Relaxed structures from a DFT study of a free-standing (110) film of 8 cation layers cut from polar orthorhombic (Pca21) HfO2; polar axis c, with 3 × (O replaced by NH) on each face per 36 Å² cell

They can include metastable forms, forms that only their symmetry keeps from distorting, and reference structures, such as a clean host or a free molecule. Many lattices were held, and may come from another functional. Learned potentials proposed many of the starting structures, and made any amorphous part.

A film (6 H, 16 Hf, 6 N and 26 O atoms), relaxed in r2SCAN+rVV10:
54
Lattice="5.0381 0 0 0 7.2419 0 0 0 31.8" pbc="T T F"
H 2.323 3.345 6.983
H 1.125 2.239 7.097
N 1.652 2.928 7.618
H 4.212 5.285 8.452
N 4.909 5.293 9.188
Hf 1.211 3.599 9.522
O 2.311 5.379 9.703
O 0.254 1.649 9.757
Hf 0.999 6.97 9.901
O 2.894 3.102 10.579
Hf 3.751 5.164 11.1
O 2.488 0.153 11.311
Hf 3.955 1.61 11.42
O 0.284 3.797 11.507
N 4.993 6.82 11.553
O 2.948 4.759 12.946
O 0.112 1.761 13.043
Hf 1.326 0.052 13.196
O 2.616 1.966 13.161
Hf 1.273 3.587 13.361
O 0.558 5.493 13.858
O 3.116 7.016 14.308
Hf 3.818 1.707 14.852
Hf 3.801 5.217 14.929
O 0.593 0.617 15.144
O 0.019 3.381 15.074
O 2.534 3.544 15.195
O 0.014 5.514 16.606
O 3.111 1.199 16.657
O 2.538 5.678 16.726
Hf 1.298 0.109 16.948
Hf 1.281 3.84 16.871
O 0.595 2.042 17.491
O 3.077 3.564 17.939
Hf 3.791 5.471 18.44
Hf 3.844 1.764 18.604
O 0.096 7.093 18.639
O 2.63 0.055 18.758
O 0.428 4.299 18.854
N 2.474 2.237 20.247
O 2.804 5.256 20.293
Hf 1.434 0.209 20.38
O 5.008 1.67 20.488
Hf 1.231 3.893 20.699
O 0.374 5.958 21.219
Hf 3.517 2.089 21.9
O 2.775 0.166 22.04
O 4.829 3.679 22.099
Hf 3.73 5.457 22.278
N 2.387 3.766 22.612
H 1.689 3.775 23.348
N 4.172 6.124 24.183
H 3.648 6.815 24.705
H 4.842 5.704 24.817

A film (6 H, 16 Hf, 6 N and 26 O atoms), relaxed in r2SCAN+rVV10:
54
Lattice="5.0381 0 0 0 7.2419 0 0 0 31.4" pbc="T T F"
H 2.311 3.336 7.004
H 1.108 2.237 7.117
N 1.637 2.923 7.638
H 4.194 5.284 8.47
N 4.891 5.291 9.206
Hf 1.193 3.597 9.541
O 2.292 5.377 9.722
O 0.233 1.647 9.776
Hf 0.98 6.97 9.921
O 2.873 3.1 10.601
Hf 3.733 5.162 11.117
O 2.468 0.152 11.331
Hf 3.937 1.608 11.441
O 0.263 3.793 11.525
N 4.974 6.819 11.572
O 2.93 4.758 12.962
O 0.092 1.758 13.065
Hf 1.307 0.052 13.217
O 2.599 1.963 13.183
Hf 1.255 3.581 13.378
O 0.542 5.491 13.872
O 3.102 7.016 14.321
Hf 3.798 1.703 14.879
Hf 3.782 5.215 14.934
O 0.002 3.378 15.089
O 0.576 0.617 15.17
O 2.52 3.541 15.209
O 0 5.517 16.608
O 3.083 1.185 16.687
O 2.52 5.684 16.736
Hf 1.266 3.836 16.886
Hf 1.267 0.111 16.985
O 0.56 2.049 17.512
O 3.061 3.545 17.942
Hf 3.788 5.485 18.41
Hf 3.815 1.756 18.624
O 0.011 7.141 18.627
O 2.561 0.057 18.833
O 0.429 4.316 18.835
O 2.803 5.084 20.21
O 2.473 2.241 20.256
Hf 1.388 0.276 20.489
O 5.005 1.818 20.504
Hf 1.133 3.798 20.705
O 0.321 5.909 21.084
N 2.735 0.127 22.037
Hf 3.575 5.491 21.979
O 4.802 3.751 22.149
Hf 3.602 2.072 22.179
N 2.341 3.819 22.583
H 1.617 3.85 23.291
N 4.623 1.46 23.863
H 0.31 1.997 24.326
H 4.485 0.612 24.396
